Relaxed structures from a DFT study of these cases:
- a 2-atom Ta cluster on Si(111), with one CH3 on each top Si atom
- a single Ta adatom on Si(111), with one CH3 on each top Si atom
- a 3-atom Ta cluster on Si(111), with one CH3 on each top Si atom
- a 4-atom Ta cluster on Si(111), with one CH3 on each top Si atom
- a 5-atom Ta cluster on Si(111), with one CH3 on each top Si atom
- a 6-atom Ta cluster on Si(111), with one CH3 on each top Si atom

They can include metastable forms and reference structures, such as a clean host or a free molecule. Learned potentials proposed many of the starting structures, and made any amorphous part.

A slab (C9H36Si54Ta4), relaxed in r2SCAN+rVV10 with the first 27 atoms held:
103
Lattice="11.531 0 0 -5.7655 9.9861 0 0 0 29.4" pbc="T T F"
H 1.919 1.111 2
H 5.762 1.111 2
H 9.606 1.111 2
H -0.003 4.44 2
H 3.841 4.44 2
H 7.684 4.44 2
H -1.925 7.769 2
H 1.919 7.769 2
H 5.762 7.769 2
Si 1.919 1.111 3.496
Si 5.762 1.111 3.496
Si 9.606 1.111 3.496
Si -0.003 4.44 3.496
Si 3.841 4.44 3.496
Si 7.684 4.44 3.496
Si -1.925 7.769 3.496
Si 1.919 7.769 3.496
Si 5.762 7.769 3.496
Si 3.841 0.002 4.28
Si 7.684 0.002 4.28
Si 11.528 0.002 4.28
Si 1.919 3.33 4.28
Si 5.762 3.33 4.28
Si 9.606 3.33 4.28
Si -0.003 6.659 4.28
Si 3.841 6.659 4.28
Si 7.684 6.659 4.28
Si -0.007 0.018 6.641
Si 3.825 0.025 6.623
Si 7.682 0.011 6.625
Si 1.913 3.314 6.636
Si 5.752 3.337 6.629
Si 9.607 3.32 6.646
Si 3.844 6.65 6.61
Si -3.838 6.666 6.627
Si 0.003 6.662 6.622
Si 7.658 2.22 7.426
Si -1.917 5.547 7.397
Si 1.93 5.538 7.372
Si 5.768 5.56 7.396
Si -3.85 8.889 7.409
Si -0.013 8.902 7.36
Si 3.831 8.865 7.379
Si -0.005 2.225 7.482
Si 3.849 2.227 7.451
Si 1.976 5.502 9.692
Si 5.785 5.547 9.738
Si -1.868 5.561 9.736
Si 0.045 8.794 9.669
Si 3.838 8.806 9.708
Si 3.884 2.233 9.822
Si 7.755 2.261 9.781
Si -3.82 8.905 9.756
Si 0.007 2.218 9.863
Si 9.617 1.021 10.54
Si 7.735 4.493 10.517
Si -1.901 7.767 10.487
Si 5.794 7.772 10.508
Si 1.956 1.117 10.604
Si 0.052 4.482 10.575
Si 3.875 4.453 10.558
Si 1.928 7.653 10.567
Si 5.795 1.267 10.808
Ta 0.465 9.148 12.128
C 7.621 4.63 12.424
C 0.212 4.825 12.436
C -1.977 7.683 12.395
C 5.723 7.835 12.421
Ta 3.046 9.201 12.398
C 1.936 1.08 12.501
Ta 7.936 1.733 12.484
C 3.8 4.569 12.454
H 0.697 5.8 12.555
H 3.403 5.545 12.748
H 7.153 5.586 12.666
H -2.661 6.872 12.651
C 5.69 1.338 12.761
H -0.863 2.588 12.834
H 5.027 7.098 12.834
H 5.447 8.843 12.77
H 1.113 0.465 12.87
H 2.875 0.691 12.899
H 1.79 2.084 12.903
H 3.134 3.808 12.862
H 6.951 3.889 12.888
H 0.826 4.078 12.938
H 4.782 4.431 12.908
H 8.588 4.593 12.922
H -0.749 4.852 12.945
H -1.035 7.383 12.882
H 6.698 7.656 12.88
H -2.344 8.594 12.867
H 4.779 1.908 12.974
C 9.838 2.392 13.512
H 0.2 8.611 13.977
H -1.835 3.277 14.143
Ta 6.942 0.267 14.214
H 10.178 1.603 14.192
H 7.585 2.044 14.39
C 3.235 8.935 14.623
H 3.306 7.835 14.656
H 4.206 9.341 14.936
H 2.583 9.156 15.515

A slab (C9H36Si54Ta4), relaxed in PBEsol with the first 27 atoms held:
103
Lattice="11.531 0 0 -5.7655 9.9861 0 0 0 29.4" pbc="T T F"
H 1.919 1.111 2
H 5.762 1.111 2
H 9.606 1.111 2
H -0.003 4.44 2
H 3.841 4.44 2
H 7.684 4.44 2
H -1.925 7.769 2
H 1.919 7.769 2
H 5.762 7.769 2
Si 1.919 1.111 3.496
Si 5.762 1.111 3.496
Si 9.606 1.111 3.496
Si -0.003 4.44 3.496
Si 3.841 4.44 3.496
Si 7.684 4.44 3.496
Si -1.925 7.769 3.496
Si 1.919 7.769 3.496
Si 5.762 7.769 3.496
Si 3.841 0.002 4.28
Si 7.684 0.002 4.28
Si 11.528 0.002 4.28
Si 1.919 3.33 4.28
Si 5.762 3.33 4.28
Si 9.606 3.33 4.28
Si -0.003 6.659 4.28
Si 3.841 6.659 4.28
Si 7.684 6.659 4.28
Si -0.004 0.005 6.623
Si 7.677 0.002 6.625
Si 1.921 3.342 6.629
Si 5.765 3.329 6.625
Si 9.608 3.329 6.626
Si -3.842 6.657 6.624
Si 0.004 6.654 6.63
Si 3.844 6.663 6.629
Si -1.938 9.981 6.615
Si 0.003 2.224 7.404
Si 3.839 2.211 7.382
Si 7.686 2.22 7.408
Si -1.921 5.548 7.408
Si 1.93 5.558 7.437
Si 5.768 5.55 7.402
Si -3.856 8.874 7.411
Si -0.018 8.878 7.388
Si 3.839 8.886 7.4
Si 3.837 2.192 9.719
Si 5.775 5.549 9.749
Si -0.03 8.883 9.727
Si 3.84 8.894 9.745
Si 0.001 2.217 9.75
Si 7.684 2.221 9.755
Si -1.927 5.553 9.757
Si 1.936 5.56 9.802
Si -3.856 8.874 9.761
Si 1.919 1.108 10.547
Si 5.761 1.108 10.534
Si 0 4.438 10.524
Si 3.872 4.396 10.505
Si 1.898 7.812 10.513
Si 5.745 7.768 10.542
Si 9.61 1.122 10.552
Si 7.69 4.436 10.554
Si -1.935 7.766 10.551
C 1.962 1.092 12.449
C 5.751 1.095 12.443
C 4.026 4.257 12.404
C 0.065 4.431 12.444
C 1.794 8.044 12.397
C 9.66 1.163 12.457
C 7.701 4.416 12.462
C -2.013 7.738 12.452
C 5.662 7.768 12.454
H 1.62 9.111 12.608
H 5.084 4.088 12.661
H 1.143 4.25 12.723
H 5.225 0.208 12.83
H 2.975 0.85 12.806
H 6.778 1.085 12.844
H 10.696 1.075 12.82
H 5.248 1.989 12.841
H 9.252 2.115 12.832
H 3.383 3.433 12.77
H 7.198 3.515 12.848
H 8.732 4.413 12.847
H 3.699 5.264 12.815
H -0.241 5.435 12.828
H -2.784 7.022 12.779
H 4.887 7.025 12.778
H 0.947 7.436 12.791
H 5.363 8.761 12.834
H 1.277 0.328 12.851
H 9.081 0.345 12.913
H 1.677 2.061 12.896
H -0.58 3.649 12.879
H 7.186 5.292 12.891
H -1.067 7.43 12.929
H 6.626 7.489 12.91
H 2.77 7.726 12.872
H -2.285 8.727 12.853
Ta 1.006 5.017 14.816
Ta 3.403 4.88 14.889
Ta 2.047 7.181 14.884
Ta 4.426 7.032 15.145

A slab (C9H36Si54Ta4), relaxed in rev-vdW-DF2 with the first 27 atoms held:
103
Lattice="11.531 0 0 -5.7655 9.9861 0 0 0 29.4" pbc="T T F"
H 1.919 1.111 2
H 5.762 1.111 2
H 9.606 1.111 2
H -0.003 4.44 2
H 3.841 4.44 2
H 7.684 4.44 2
H -1.925 7.769 2
H 1.919 7.769 2
H 5.762 7.769 2
Si 1.919 1.111 3.496
Si 5.762 1.111 3.496
Si 9.606 1.111 3.496
Si -0.003 4.44 3.496
Si 3.841 4.44 3.496
Si 7.684 4.44 3.496
Si -1.925 7.769 3.496
Si 1.919 7.769 3.496
Si 5.762 7.769 3.496
Si 3.841 0.002 4.28
Si 7.684 0.002 4.28
Si 11.528 0.002 4.28
Si 1.919 3.33 4.28
Si 5.762 3.33 4.28
Si 9.606 3.33 4.28
Si -0.003 6.659 4.28
Si 3.841 6.659 4.28
Si 7.684 6.659 4.28
Si 7.679 0.002 6.636
Si 11.526 0.002 6.633
Si 1.922 3.337 6.64
Si 5.763 3.329 6.636
Si 9.606 3.329 6.637
Si 0.002 6.655 6.641
Si 3.842 6.661 6.639
Si 7.683 6.659 6.634
Si -1.931 9.984 6.629
Si 0 2.221 7.422
Si 3.841 2.214 7.418
Si 7.684 2.22 7.431
Si -1.926 5.55 7.424
Si 5.764 5.548 7.429
Si -3.851 8.877 7.426
Si -0.012 8.877 7.422
Si 3.837 8.883 7.427
Si 1.927 5.554 7.453
Si 0 2.214 9.775
Si 3.84 2.207 9.77
Si 7.684 2.219 9.79
Si 5.767 5.549 9.787
Si -1.933 5.555 9.779
Si 1.929 5.556 9.825
Si -3.849 8.878 9.782
Si -0.015 8.88 9.775
Si 3.841 8.887 9.783
Si -0.011 4.436 10.549
Si 1.919 1.109 10.583
Si 5.762 1.107 10.583
Si 9.611 1.118 10.588
Si 3.859 4.415 10.577
Si 7.686 4.437 10.588
Si -1.933 7.768 10.586
Si 1.911 7.795 10.575
Si 5.757 7.771 10.57
C 1.938 1.103 12.497
C 5.768 1.085 12.502
C 9.647 1.151 12.504
C 3.963 4.294 12.493
C 0 4.429 12.472
C 7.697 4.427 12.505
C -1.994 7.75 12.498
C 5.709 7.789 12.482
C 1.831 7.934 12.483
H 3.345 3.451 12.843
H 5.012 4.138 12.783
H 1.053 4.31 12.813
H 1.616 8.976 12.76
H 5.235 0.203 12.888
H 1.282 0.315 12.897
H 9.079 0.315 12.936
H 2.953 0.913 12.875
H 6.798 1.055 12.889
H 10.678 1.078 12.88
H 5.284 1.98 12.914
H 1.6 2.062 12.918
H 9.215 2.087 12.887
H 7.17 3.546 12.898
H -0.609 3.608 12.877
H 8.724 4.404 12.896
H 7.204 5.32 12.915
H -0.388 5.389 12.855
H -2.711 6.995 12.851
H 4.976 7.047 12.854
H 1.022 7.283 12.865
H 6.687 7.549 12.921
H -2.316 8.724 12.894
H 5.397 8.775 12.857
H 3.604 5.245 12.959
H -1.021 7.511 12.951
H 2.789 7.626 12.957
Ta 0.958 4.976 15.158
Ta 3.349 4.823 15.285
Ta 1.995 7.134 15.308
Ta 4.375 6.976 15.593

A slab (C9H36Si54Ta4), relaxed in PBEsol with the first 27 atoms held:
103
Lattice="11.531 0 0 -5.7655 9.9861 0 0 0 29.4" pbc="T T F"
H 1.919 1.111 2
H 5.762 1.111 2
H 9.606 1.111 2
H -0.003 4.44 2
H 3.841 4.44 2
H 7.684 4.44 2
H -1.925 7.769 2
H 1.919 7.769 2
H 5.762 7.769 2
Si 1.919 1.111 3.496
Si 5.762 1.111 3.496
Si 9.606 1.111 3.496
Si -0.003 4.44 3.496
Si 3.841 4.44 3.496
Si 7.684 4.44 3.496
Si -1.925 7.769 3.496
Si 1.919 7.769 3.496
Si 5.762 7.769 3.496
Si 3.841 0.002 4.28
Si 7.684 0.002 4.28
Si 11.528 0.002 4.28
Si 1.919 3.33 4.28
Si 5.762 3.33 4.28
Si 9.606 3.33 4.28
Si -0.003 6.659 4.28
Si 3.841 6.659 4.28
Si 7.684 6.659 4.28
Si -0.003 0.004 6.623
Si 3.841 0.003 6.626
Si 7.685 0.001 6.626
Si 1.917 3.329 6.623
Si 5.763 3.33 6.625
Si 9.608 3.329 6.623
Si -0.004 6.659 6.626
Si 3.84 6.658 6.625
Si 7.684 6.66 6.625
Si -0.003 2.221 7.41
Si 3.839 2.223 7.402
Si 7.687 2.22 7.403
Si -1.926 5.547 7.401
Si 1.917 5.548 7.403
Si 5.762 5.55 7.404
Si -3.848 8.881 7.403
Si -0.003 8.878 7.408
Si 3.843 8.879 7.402
Si 3.835 2.225 9.748
Si 7.693 2.223 9.75
Si -1.925 5.541 9.747
Si 1.917 5.543 9.75
Si -3.853 8.885 9.75
Si 3.847 8.882 9.748
Si -0.002 2.221 9.759
Si 5.762 5.55 9.751
Si -0.001 8.878 9.757
Si 5.764 1.12 10.519
Si 9.607 1.109 10.55
Si -0.004 4.441 10.55
Si 3.841 4.442 10.541
Si 7.682 4.44 10.541
Si -1.932 7.764 10.515
Si 1.927 7.764 10.522
Si 5.763 7.767 10.541
Si 1.921 1.113 10.551
C 5.754 1.137 12.439
C 7.675 4.429 12.448
C 3.835 4.453 12.448
C -1.948 7.751 12.437
C 1.943 7.759 12.44
C 5.775 7.767 12.448
C 1.924 1.133 12.455
C 9.618 1.096 12.454
C -0.024 4.439 12.454
H 6.404 0.321 12.839
H 10.3 0.317 12.831
H 4.72 0.974 12.804
H 2.252 2.116 12.83
H 6.126 2.107 12.813
H 8.296 3.608 12.84
H -1.04 4.237 12.83
H 2.814 4.327 12.839
H 6.652 4.299 12.834
H 4.235 5.403 12.835
H -1.286 6.941 12.807
H 2.593 6.949 12.814
H 6.397 6.946 12.837
H -2.976 7.588 12.804
H 0.912 7.604 12.838
H 4.758 7.638 12.85
H -1.571 8.732 12.827
H 2.318 8.73 12.817
H 6.175 8.715 12.841
H 2.604 0.374 12.881
H 0.914 0.943 12.852
H 8.617 0.892 12.872
H 9.961 2.063 12.853
H 4.455 3.637 12.851
H 0.642 3.658 12.854
H 0.298 5.407 12.873
H 8.07 5.374 12.851
Ta -1.312 8.124 15.122
Ta 5.673 0.339 15.172
Ta 1.204 8.166 15.231
Ta -0.143 8.875 17.257

A slab (C9H36Si54Ta4), relaxed in rev-vdW-DF2 with the first 27 atoms held:
103
Lattice="11.531 0 0 -5.7655 9.9861 0 0 0 29.4" pbc="T T F"
H 1.919 1.111 2
H 5.762 1.111 2
H 9.606 1.111 2
H -0.003 4.44 2
H 3.841 4.44 2
H 7.684 4.44 2
H -1.925 7.769 2
H 1.919 7.769 2
H 5.762 7.769 2
Si 1.919 1.111 3.496
Si 5.762 1.111 3.496
Si 9.606 1.111 3.496
Si -0.003 4.44 3.496
Si 3.841 4.44 3.496
Si 7.684 4.44 3.496
Si -1.925 7.769 3.496
Si 1.919 7.769 3.496
Si 5.762 7.769 3.496
Si 3.841 0.002 4.28
Si 7.684 0.002 4.28
Si 11.528 0.002 4.28
Si 1.919 3.33 4.28
Si 5.762 3.33 4.28
Si 9.606 3.33 4.28
Si -0.003 6.659 4.28
Si 3.841 6.659 4.28
Si 7.684 6.659 4.28
Si -0.003 0.004 6.635
Si 3.841 0.003 6.636
Si 7.686 0.001 6.636
Si 1.917 3.33 6.635
Si 5.763 3.33 6.637
Si 9.608 3.329 6.635
Si -0.003 6.659 6.636
Si 3.841 6.659 6.637
Si 7.684 6.66 6.637
Si -0.003 2.221 7.434
Si 3.839 2.223 7.427
Si 7.686 2.221 7.428
Si -1.925 5.547 7.426
Si 1.918 5.548 7.428
Si 5.763 5.55 7.43
Si -3.848 8.88 7.427
Si -0.003 8.878 7.427
Si 3.843 8.879 7.428
Si -0.003 2.221 9.793
Si 3.839 2.223 9.783
Si 7.689 2.222 9.784
Si -1.924 5.546 9.781
Si 1.918 5.547 9.785
Si 5.763 5.55 9.788
Si -3.849 8.882 9.783
Si -0.001 8.879 9.783
Si 3.844 8.88 9.784
Si 1.921 1.112 10.588
Si 5.764 1.114 10.565
Si 9.606 1.109 10.589
Si -0.003 4.442 10.588
Si 3.841 4.441 10.583
Si 7.684 4.44 10.582
Si -1.927 7.768 10.561
Si 1.921 7.767 10.569
Si 5.764 7.769 10.585
C 1.924 1.119 12.502
C 5.752 1.123 12.487
C 9.602 1.102 12.504
C -0.012 4.446 12.502
C 3.838 4.446 12.5
C 7.681 4.433 12.499
C -1.936 7.753 12.483
C 1.931 7.77 12.489
C 5.772 7.769 12.502
H 2.582 0.337 12.912
H 6.375 0.307 12.895
H 10.252 0.305 12.895
H 0.913 0.95 12.899
H 8.591 0.933 12.905
H 4.724 0.986 12.861
H 2.278 2.086 12.889
H 6.14 2.078 12.87
H 9.968 2.059 12.903
H 4.448 3.623 12.898
H 8.293 3.609 12.893
H 0.637 3.653 12.901
H -1.027 4.275 12.89
H 2.818 4.33 12.893
H 6.66 4.313 12.889
H 0.341 5.406 12.907
H 4.246 5.389 12.89
H 8.086 5.374 12.899
H -1.302 6.933 12.86
H 6.382 6.942 12.894
H 2.564 6.955 12.872
H -2.961 7.607 12.856
H 0.914 7.635 12.896
H 4.754 7.655 12.9
H -1.548 8.704 12.893
H 2.323 8.725 12.872
H 6.185 8.709 12.896
Ta 5.628 0.341 15.649
Ta -1.374 8.116 15.594
Ta 1.157 8.15 15.721
Ta -0.219 8.871 17.727

A slab (C9H36Si54Ta5, net moment 1 μB), relaxed in r2SCAN+rVV10 with the first 27 atoms held:
104
Lattice="11.531 0 0 -5.7655 9.9861 0 0 0 29.4" pbc="T T F"
H 1.919 1.111 2
H 5.762 1.111 2
H 9.606 1.111 2
H -0.003 4.44 2
H 3.841 4.44 2
H 7.684 4.44 2
H -1.925 7.769 2
H 1.919 7.769 2
H 5.762 7.769 2
Si 1.919 1.111 3.496
Si 5.762 1.111 3.496
Si 9.606 1.111 3.496
Si -0.003 4.44 3.496
Si 3.841 4.44 3.496
Si 7.684 4.44 3.496
Si -1.925 7.769 3.496
Si 1.919 7.769 3.496
Si 5.762 7.769 3.496
Si 3.841 0.002 4.28
Si 7.684 0.002 4.28
Si 11.528 0.002 4.28
Si 1.919 3.33 4.28
Si 5.762 3.33 4.28
Si 9.606 3.33 4.28
Si -0.003 6.659 4.28
Si 3.841 6.659 4.28
Si 7.684 6.659 4.28
Si 3.836 0.003 6.633
Si 7.681 0.003 6.635
Si 11.525 0.002 6.633
Si 1.917 3.334 6.631
Si 5.761 3.332 6.635
Si 9.604 3.33 6.635
Si -0.007 6.661 6.629
Si 3.838 6.659 6.631
Si 7.682 6.661 6.633
Si -0.003 2.224 7.42
Si 3.836 2.224 7.423
Si 7.679 2.223 7.432
Si -1.928 5.552 7.421
Si 1.911 5.555 7.419
Si 5.759 5.553 7.422
Si -3.852 8.881 7.427
Si -0.01 8.879 7.42
Si 3.836 8.877 7.42
Si 0 2.227 9.77
Si 3.828 2.23 9.775
Si 7.687 2.218 9.792
Si -1.919 5.556 9.774
Si 1.908 5.559 9.769
Si 5.751 5.56 9.775
Si -3.854 8.884 9.781
Si -0.008 8.871 9.773
Si 3.837 8.876 9.771
Si 7.68 4.453 10.549
Si 1.913 1.117 10.582
Si 5.746 1.108 10.551
Si 9.617 1.107 10.56
Si -0.006 4.441 10.579
Si 3.825 4.453 10.559
Si -1.936 7.773 10.577
Si 1.914 7.775 10.58
Si 5.755 7.775 10.583
C 1.918 1.115 12.488
C 5.708 1.075 12.471
C 9.641 1.094 12.462
C -0.002 4.431 12.483
C 3.798 4.486 12.46
C 7.7 4.488 12.472
C -1.95 7.755 12.485
C 1.888 7.783 12.483
C 5.737 7.777 12.488
H 6.353 0.265 12.835
H 10.248 0.271 12.844
H 4.676 0.928 12.809
H 6.083 2.05 12.848
H 8.317 3.649 12.84
H 2.786 4.342 12.842
H 6.664 4.39 12.849
H 4.168 5.443 12.835
H 8.126 5.44 12.809
H 2.48 0.263 12.877
H 0.903 1.049 12.885
H 8.632 0.988 12.877
H 2.374 2.022 12.888
H 10.05 2.028 12.855
H 0.636 3.632 12.866
H 4.433 3.705 12.897
H -1.002 4.271 12.892
H 0.374 5.376 12.88
H -1.361 6.923 12.876
H 6.295 6.933 12.9
H 2.503 6.978 12.89
H 0.873 7.646 12.86
H -2.969 7.659 12.866
H 4.717 7.71 12.871
H -1.533 8.678 12.892
H 2.267 8.724 12.888
H 6.18 8.694 12.882
Ta 6.014 1.553 15.11
Ta 7.451 4.016 15.08
Ta 8.435 1.809 15.656
Ta 5.045 3.76 15.733
Ta 6.782 2.791 17.321

A slab (C9H36Si54Ta5, net moment 0.9 μB), relaxed in r2SCAN+rVV10 with the first 27 atoms held:
104
Lattice="11.531 0 0 -5.7655 9.9861 0 0 0 29.4" pbc="T T F"
H 1.919 1.111 2
H 5.762 1.111 2
H 9.606 1.111 2
H -0.003 4.44 2
H 3.841 4.44 2
H 7.684 4.44 2
H -1.925 7.769 2
H 1.919 7.769 2
H 5.762 7.769 2
Si 1.919 1.111 3.496
Si 5.762 1.111 3.496
Si 9.606 1.111 3.496
Si -0.003 4.44 3.496
Si 3.841 4.44 3.496
Si 7.684 4.44 3.496
Si -1.925 7.769 3.496
Si 1.919 7.769 3.496
Si 5.762 7.769 3.496
Si 3.841 0.002 4.28
Si 7.684 0.002 4.28
Si 11.528 0.002 4.28
Si 1.919 3.33 4.28
Si 5.762 3.33 4.28
Si 9.606 3.33 4.28
Si -0.003 6.659 4.28
Si 3.841 6.659 4.28
Si 7.684 6.659 4.28
Si -0.002 0.003 6.628
Si 7.685 0.002 6.622
Si 1.918 3.33 6.627
Si 5.76 3.33 6.63
Si 9.606 3.329 6.627
Si -0.004 6.659 6.625
Si 3.84 6.658 6.63
Si 7.683 6.657 6.63
Si -1.923 9.985 6.625
Si -0.003 2.221 7.412
Si 3.838 2.216 7.406
Si 7.683 2.219 7.404
Si -1.925 5.548 7.407
Si 5.762 5.549 7.418
Si 1.916 5.55 7.406
Si -3.845 8.877 7.407
Si 0.001 8.879 7.404
Si 3.84 8.88 7.404
Si -0.001 2.222 9.762
Si 3.838 2.213 9.752
Si 7.681 2.208 9.753
Si 5.749 5.545 9.774
Si -1.917 5.551 9.755
Si 1.911 5.551 9.753
Si -3.838 8.883 9.755
Si 0.007 8.881 9.75
Si 3.83 8.885 9.752
Si 3.82 4.428 10.539
Si 7.688 4.431 10.517
Si -1.911 7.772 10.527
Si 5.759 7.782 10.516
Si 1.918 1.111 10.557
Si 5.757 1.11 10.553
Si 9.608 1.115 10.55
Si -0.003 4.439 10.558
Si 1.92 7.765 10.553
C 3.79 4.402 12.441
C 7.707 4.375 12.441
C -1.876 7.769 12.433
C 5.746 7.821 12.439
C 1.906 1.098 12.463
C 5.74 1.099 12.458
C 9.596 1.125 12.459
C 0.005 4.444 12.465
C 1.94 7.773 12.459
H 0.886 1.037 12.847
H 4.726 0.95 12.835
H 8.58 1.023 12.847
H 10.019 2.053 12.849
H 8.307 3.518 12.77
H 4.376 3.567 12.832
H 2.769 4.305 12.817
H 6.667 4.273 12.809
H 8.157 5.317 12.821
H -1.229 6.97 12.805
H 6.397 6.992 12.8
H -2.88 7.598 12.849
H 4.72 7.672 12.801
H -1.508 8.72 12.825
H 2.328 8.718 12.842
H 6.148 8.781 12.785
H 2.461 0.247 12.865
H 6.363 0.295 12.853
H 10.188 0.3 12.861
H 2.354 2.008 12.866
H 6.105 2.04 12.875
H 0.566 3.593 12.856
H -1.006 4.394 12.876
H 4.218 5.319 12.863
H 0.468 5.353 12.854
H 2.565 6.97 12.857
H 0.935 7.64 12.864
Ta 7.481 4.834 14.972
Ta 6.064 7.344 14.999
Ta -3.039 7.059 15.491
Ta 5.091 5.132 15.62
Ta 6.848 6.113 17.197

A slab (C9H36Si54Ta5, net moment 0.9 μB), relaxed in r2SCAN+rVV10 with the first 27 atoms held:
104
Lattice="11.531 0 0 -5.7655 9.9861 0 0 0 29.4" pbc="T T F"
H 1.919 1.111 2
H 5.762 1.111 2
H 9.606 1.111 2
H -0.003 4.44 2
H 3.841 4.44 2
H 7.684 4.44 2
H -1.925 7.769 2
H 1.919 7.769 2
H 5.762 7.769 2
Si 1.919 1.111 3.496
Si 5.762 1.111 3.496
Si 9.606 1.111 3.496
Si -0.003 4.44 3.496
Si 3.841 4.44 3.496
Si 7.684 4.44 3.496
Si -1.925 7.769 3.496
Si 1.919 7.769 3.496
Si 5.762 7.769 3.496
Si 3.841 0.002 4.28
Si 7.684 0.002 4.28
Si 11.528 0.002 4.28
Si 1.919 3.33 4.28
Si 5.762 3.33 4.28
Si 9.606 3.33 4.28
Si -0.003 6.659 4.28
Si 3.841 6.659 4.28
Si 7.684 6.659 4.28
Si 3.839 0.002 6.628
Si 7.685 0.002 6.63
Si 11.529 0.001 6.628
Si 1.92 3.333 6.626
Si 5.764 3.33 6.631
Si 9.608 3.328 6.63
Si -3.846 6.66 6.628
Si -0.003 6.659 6.623
Si 3.841 6.658 6.626
Si 0.002 2.221 7.406
Si 3.841 2.222 7.408
Si 7.685 2.221 7.418
Si -1.923 5.549 7.405
Si 1.917 5.552 7.406
Si 5.763 5.551 7.407
Si -3.847 8.878 7.412
Si -0.005 8.876 7.404
Si 3.841 8.875 7.407
Si 0.005 2.223 9.752
Si 3.831 2.226 9.756
Si 7.693 2.212 9.775
Si -1.913 5.552 9.753
Si 1.912 5.554 9.752
Si 5.754 5.555 9.755
Si -3.85 8.879 9.763
Si -0.004 8.864 9.752
Si 3.841 8.869 9.754
Si 5.751 1.1 10.516
Si 9.626 1.099 10.536
Si 3.831 4.447 10.534
Si 7.688 4.449 10.517
Si 1.919 1.11 10.558
Si 0 4.436 10.554
Si -1.93 7.767 10.551
Si 1.92 7.769 10.554
Si 5.762 7.769 10.559
C 5.724 1.067 12.439
C 9.664 1.087 12.441
C 3.819 4.483 12.438
C 7.723 4.497 12.441
C 1.937 1.11 12.465
C 0.017 4.429 12.459
C -1.932 7.753 12.46
C 1.903 7.783 12.459
C 5.755 7.776 12.466
H 6.37 0.252 12.795
H 10.262 0.255 12.818
H 4.693 0.929 12.787
H 6.113 2.044 12.802
H 10.088 2.018 12.828
H 0.654 3.627 12.838
H 8.336 3.651 12.806
H 2.812 4.328 12.832
H 6.685 4.409 12.823
H 4.185 5.444 12.807
H 8.16 5.447 12.769
H -1.338 6.923 12.849
H 0.891 7.647 12.844
H 2.501 0.258 12.85
H 0.926 1.045 12.871
H 8.652 0.994 12.857
H 2.397 2.018 12.861
H 4.468 3.705 12.863
H -0.98 4.274 12.878
H 0.401 5.372 12.852
H 6.311 6.93 12.876
H 2.521 6.979 12.865
H -2.948 7.659 12.85
H 4.737 7.715 12.856
H -1.512 8.677 12.861
H 2.286 8.726 12.858
H 6.207 8.69 12.854
Ta 6.038 1.529 15.002
Ta 7.487 4.023 14.991
Ta 8.467 1.792 15.513
Ta 5.078 3.746 15.608
Ta 6.816 2.766 17.205

A slab (C9H36Si54Ta5, net moment 1 μB), relaxed in r2SCAN+rVV10 with the first 27 atoms held:
104
Lattice="11.531 0 0 -5.7655 9.9861 0 0 0 29.4" pbc="T T F"
H 1.919 1.111 2
H 5.762 1.111 2
H 9.606 1.111 2
H -0.003 4.44 2
H 3.841 4.44 2
H 7.684 4.44 2
H -1.925 7.769 2
H 1.919 7.769 2
H 5.762 7.769 2
Si 1.919 1.111 3.496
Si 5.762 1.111 3.496
Si 9.606 1.111 3.496
Si -0.003 4.44 3.496
Si 3.841 4.44 3.496
Si 7.684 4.44 3.496
Si -1.925 7.769 3.496
Si 1.919 7.769 3.496
Si 5.762 7.769 3.496
Si 3.841 0.002 4.28
Si 7.684 0.002 4.28
Si 11.528 0.002 4.28
Si 1.919 3.33 4.28
Si 5.762 3.33 4.28
Si 9.606 3.33 4.28
Si -0.003 6.659 4.28
Si 3.841 6.659 4.28
Si 7.684 6.659 4.28
Si 11.519 -0.001 6.627
Si 1.926 3.329 6.612
Si 5.768 3.325 6.638
Si 9.604 3.328 6.623
Si -0.005 6.647 6.625
Si 3.836 6.659 6.628
Si 7.677 6.659 6.623
Si -1.922 9.982 6.638
Si 1.916 9.979 6.644
Si 0.003 2.227 7.377
Si 3.836 2.219 7.401
Si 7.694 2.212 7.434
Si -1.933 5.548 7.396
Si 1.916 5.541 7.398
Si 5.757 5.55 7.405
Si -3.854 8.877 7.402
Si -0.003 8.857 7.439
Si 3.837 8.871 7.43
Si -0.025 2.245 9.709
Si 3.776 2.25 9.739
Si -1.946 5.561 9.738
Si 1.888 5.569 9.738
Si 5.73 5.557 9.749
Si -3.871 8.889 9.745
Si 7.641 2.237 9.799
Si -0.042 8.899 9.803
Si 3.837 8.876 9.79
Si 1.872 1.113 10.537
Si 9.615 1.107 10.547
Si -0.031 4.454 10.524
Si 3.809 4.457 10.541
Si 7.661 4.471 10.535
Si 5.688 1.166 10.581
Si -1.975 7.764 10.556
Si 1.949 7.774 10.617
Si 5.755 7.77 10.56
C 1.839 1.026 12.437
C 10.001 1.222 12.423
C -0.058 4.449 12.43
C 3.927 4.431 12.437
C 7.66 4.5 12.438
Ta 0.405 9.227 12.387
C 5.209 1.151 12.451
H 4.26 1.703 12.492
H -0.717 1.939 12.523
H 1.859 6.133 12.527
C 1.985 7.215 12.478
C -2.161 7.646 12.454
C 5.707 7.79 12.476
Ta 7.494 1.42 12.581
H 4.81 3.865 12.739
H -3.202 7.399 12.668
H 10.354 0.253 12.764
H 2.684 0.441 12.801
H 0.927 0.548 12.784
H -0.934 3.926 12.811
H 0.826 3.961 12.844
H 8.655 4.331 12.85
H 4.021 5.437 12.845
H -0.092 5.465 12.824
H 7.323 5.467 12.815
H 4.762 8.204 12.832
H 1.886 2.018 12.891
H 6.967 3.766 12.895
H 3.058 3.961 12.903
H 5.798 6.789 12.896
H -1.551 6.858 12.894
H 2.958 7.473 12.896
H 6.503 8.404 12.896
H -1.957 8.577 13.004
H 9.339 1.566 13.322
H 1.2 7.555 13.272
Ta 5.405 1.157 14.606
Ta 1.454 9.428 14.735
Ta 7.639 1.906 15.17
H 5.941 2.883 15.325
H -0.33 9.437 15.499
